Relaxed crystal structures

La4Bi2O9 (P1), relaxed in r2SCAN:
{"group": "P1", "cell": {"a": 5.815, "b": 5.842, "c": 9.325, "alpha": 108.78, "beta": 93.94, "gamma": 92.45}, "sites": [["La", "1a", 0, 0, 0], ["La", "1a", 0.0092, 0.3597, 0.723], ["La", "1a", 0.0465, 0.6783, 0.3611], ["La", "1a", 0.5638, 0.4941, 0.0176], ["Bi", "1a", 0.4609, 0.8434, 0.7441], ["Bi", "1a", 0.6219, 0.0811, 0.3179], ["O", "1a", 0.1668, 0.598, 0.5796], ["O", "1a", 0.2702, 0.1703, 0.8591], ["O", "1a", 0.2928, 0.7077, 0.9003], ["O", "1a", 0.3832, 0.7468, 0.2599], ["O", "1a", 0.7608, 0.6578, 0.844], ["O", "1a", 0.7666, 0.1747, 0.8648], ["O", "1a", 0.8241, 0.8332, 0.1748], ["O", "1a", 0.837, 0.3302, 0.2028], ["O", "1a", 0.8519, 0.0498, 0.4926]]}

BaLa2MnO5 (P4/mbm), relaxed in r2SCAN:
{"group": "P4/mbm", "cell": {"a": 6.915, "c": 5.771}, "sites": [["Ba", "2a", 0, 0, 0], ["La", "4h", 0.1751, 0.6751, 0.5], ["Mn", "2d", 0, 0.5, 0], ["O", "2b", 0, 0, 0.5], ["O", "8k", 0.3661, 0.8661, 0.2375]]}

BaLa2MnO5 (P4/mbm), relaxed in r2SCAN:
{"group": "P4/mbm", "cell": {"a": 6.871, "c": 6.054}, "sites": [["Ba", "2a", 0, 0, 0], ["La", "4h", 0.1739, 0.6739, 0.5], ["Mn", "2d", 0, 0.5, 0], ["O", "2b", 0, 0, 0.5], ["O", "8k", 0.355, 0.855, 0.2417]]}

BaLa2CoO5 (P4/mbm), relaxed in r2SCAN:
{"group": "P4/mbm", "cell": {"a": 6.879, "c": 5.693}, "sites": [["Ba", "2a", 0, 0, 0], ["La", "4h", 0.1752, 0.6752, 0.5], ["Co", "2d", 0, 0.5, 0], ["O", "2b", 0, 0, 0.5], ["O", "8k", 0.3666, 0.8666, 0.2346]]}

BaLa2CoO5 (P4/mbm), relaxed in r2SCAN:
{"group": "P4/mbm", "cell": {"a": 6.888, "c": 5.848}, "sites": [["Ba", "2a", 0, 0, 0], ["La", "4h", 0.1734, 0.6734, 0.5], ["Co", "2d", 0, 0.5, 0], ["O", "2b", 0, 0, 0.5], ["O", "8k", 0.3596, 0.8596, 0.2378]]}
